Relaxed structures: Fd-3m Si(111) on Fm-3m CeO2(111)

1 cell of Si(111) on 1 of CeO2(111), with [1-10] along [10-1]; the film is strained by −0.2% and −0.2% in the plane and +0.1% along its normal. The learned potential PET-MAD placed the film on the substrate, for up to three pairs of terminations. DFT then relaxed up to 6 Å on each side of the interface, with the rest of the substrate held and the rest of the film rigid, and the same atoms of each slab alone.

The interface (Ce6HO12Si16), relaxed in r2SCAN+rVV10:
35
Lattice="3.8341 0 0 -1.917 3.3204 0 0 0 57.6" pbc="T T F"
O 0.004 0.002 7.086
Ce 1.919 1.106 7.841
O 0.002 2.215 8.639
O 1.918 1.107 10.16
Ce -0.002 2.216 10.956
O 0 0 11.731
O 0 2.214 13.293
Ce 0 0 14.076
O 1.917 1.107 14.858
O 0 0 16.424
Ce 1.917 1.107 17.206
O 0 2.214 17.989
O 1.916 1.107 19.59
Ce -0.001 2.213 20.309
O 3.832 0 21.222
O -0.002 2.213 22.857
Ce 1.915 3.319 23.419
O 1.914 1.106 24.667
Si 1.913 1.106 26.331
Si 1.916 3.318 27.134
Si -1.908 3.312 29.487
Si 0.011 2.204 30.263
Si 0.014 2.2 32.613
Si 1.931 1.093 33.401
Si 1.931 1.093 35.753
Si -1.904 3.307 36.541
Si -1.904 3.307 38.893
Si 0.014 2.2 39.681
Si 0.014 2.2 42.033
Si 1.931 1.093 42.821
Si 1.94 1.096 45.167
Si -1.894 3.311 45.95
Si -1.895 3.31 48.298
Si 0.022 2.204 49.057
H 0.025 2.206 50.551

The strained slab of Fd-3m Si(111) alone (HSi16), relaxed in r2SCAN+rVV10:
17
Lattice="3.8341 0 0 -1.917 3.3204 0 0 0 38.4" pbc="T T F"
Si 1.894 1.111 7.183
Si 3.813 0.004 7.796
Si 1.917 3.308 10.173
Si 0.001 2.2 10.95
Si -0.001 2.199 13.311
Si 1.916 1.092 14.099
Si 1.916 1.092 16.451
Si 1.916 3.306 17.239
Si 1.916 3.306 19.591
Si -0.001 2.199 20.379
Si -0.001 2.199 22.731
Si 1.916 1.092 23.519
Si 1.925 1.095 25.865
Si -1.909 3.309 26.648
Si -1.91 3.308 28.996
Si 0.008 2.203 29.755
H 0.011 2.205 31.249
